Relaxed structures from a DFT study of the Σ7 (111) twist grain boundary in fcc Al

They can include metastable forms and reference structures, such as a clean host or a free molecule. Learned potentials proposed many of the starting structures, and made any amorphous part.

One form of the boundary (Al91), relaxed in r2SCAN:
91
Lattice="7.4733 0 0.0002 3.7367 6.4721 -0.0034 0.0082 -0.0834 30.3296" pbc="T T T"
Al 5.337 0.31 1.155
Al 2.668 1.236 1.155
Al 7.472 2.153 1.155
Al 4.803 3.085 1.156
Al 9.608 4.007 1.155
Al 6.941 4.931 1.155
Al 4.275 5.856 1.156
Al 10.147 5.554 3.443
Al 3.727 0.002 3.46
Al 1.069 0.929 3.484
Al 5.867 1.857 3.457
Al 3.206 2.776 3.467
Al 8.006 3.688 3.454
Al 5.342 4.622 3.464
Al 8.542 5.215 5.688
Al 6.894 0.653 5.76
Al 4.231 1.539 5.784
Al 1.645 2.468 5.8
Al 6.418 3.358 5.822
Al 3.771 4.371 5.768
Al 5.865 6.144 5.804
Al 2.686 0.907 8.189
Al 5.386 1.796 8.213
Al 7.971 2.725 8.23
Al 5.87 4.591 8.211
Al 3.777 6.363 8.238
Al 3.163 3.61 8.252
Al 8.548 5.521 8.322
Al 6.949 1.488 10.544
Al 4.811 3.335 10.529
Al 5.346 6.114 10.546
Al 4.275 0.576 10.556
Al 2.135 2.406 10.552
Al 7.468 4.263 10.555
Al 10.152 5.182 10.567
Al 5.876 0.258 12.858
Al 1.072 1.18 12.854
Al 3.74 2.11 12.856
Al 6.409 3.028 12.855
Al 9.078 3.954 12.858
Al 4.279 4.88 12.856
Al 6.944 5.806 12.857
Al 2.674 0.875 15.166
Al 5.343 1.801 15.165
Al 8.009 2.724 15.165
Al 3.209 3.648 15.165
Al 5.876 4.571 15.165
Al 8.545 5.497 15.163
Al 3.741 6.422 15.161
Al 4.274 0.566 17.473
Al 6.939 1.493 17.474
Al 2.141 2.419 17.471
Al 4.81 3.344 17.474
Al 7.479 4.263 17.474
Al 10.147 5.192 17.475
Al 5.343 6.114 17.471
Al 5.873 0.258 19.784
Al 1.067 1.191 19.763
Al 3.751 2.109 19.775
Al 6.408 3.038 19.8
Al 9.083 3.966 19.777
Al 4.27 4.885 19.786
Al 6.944 5.796 19.774
Al 2.671 0.851 22.008
Al 7.442 0.009 22.092
Al 5.348 1.781 22.118
Al 8.056 2.762 22.078
Al 3.248 3.647 22.1
Al 5.832 4.576 22.116
Al 8.533 5.466 22.14
Al 5.354 0.229 24.526
Al 4.801 3.015 24.507
Al 9.573 3.904 24.53
Al 6.987 4.833 24.546
Al 2.677 1.157 24.642
Al 7.448 2.001 24.561
Al 4.325 5.719 24.569
Al 10.149 5.444 26.846
Al 1.071 0.818 26.886
Al 5.877 1.75 26.866
Al 3.213 2.685 26.875
Al 8.013 3.596 26.863
Al 5.351 4.515 26.872
Al 7.492 6.37 26.87
Al 6.944 0.516 29.173
Al 4.277 1.442 29.175
Al 1.611 2.365 29.175
Al 6.416 3.288 29.174
Al 3.747 4.22 29.175
Al 8.551 5.136 29.175
Al 5.882 6.063 29.175
